Relaxed crystal structures

NaYS2 (R-3m), relaxed in PBE:
{"group": "R-3m", "cell": {"a": 3.986, "c": 20.05}, "sites": [["Na", "3a", 0, 0, 0], ["Y", "3b", 0, 0, 0.5], ["S", "6c", 0, 0, 0.2421]]}

NaICl2 (R-3m), relaxed in PBE:
{"group": "R-3m", "cell": {"a": 4.499, "c": 23.363}, "sites": [["Na", "3a", 0, 0, 0], ["I", "3b", 0, 0, 0.5], ["Cl", "6c", 0, 0, 0.3892]]}

KNaBr2 (R-3m), relaxed in PBE:
{"group": "R-3m", "cell": {"a": 4.488, "c": 22.215}, "sites": [["Na", "3a", 0, 0, 0], ["K", "3b", 0, 0, 0.5], ["Br", "6c", 0, 0, 0.2585]]}

NaAuBr2 (R-3m), relaxed in PBE:
{"group": "R-3m", "cell": {"a": 4.647, "c": 23.048}, "sites": [["Na", "3a", 0, 0, 0], ["Au", "3b", 0, 0, 0.5], ["Br", "6c", 0, 0, 0.3951]]}

NaCuBr2 (R-3m), relaxed in PBE:
{"group": "R-3m", "cell": {"a": 4.584, "c": 22.372}, "sites": [["Na", "3a", 0, 0, 0], ["Cu", "3b", 0, 0, 0.5], ["Br", "6c", 0, 0, 0.3996]]}

NaAgBr2 (R-3m), relaxed in PBE:
{"group": "R-3m", "cell": {"a": 4.24, "c": 20.227}, "sites": [["Na", "3a", 0, 0, 0], ["Ag", "3b", 0, 0, 0.5], ["Br", "6c", 0, 0, 0.2467]]}
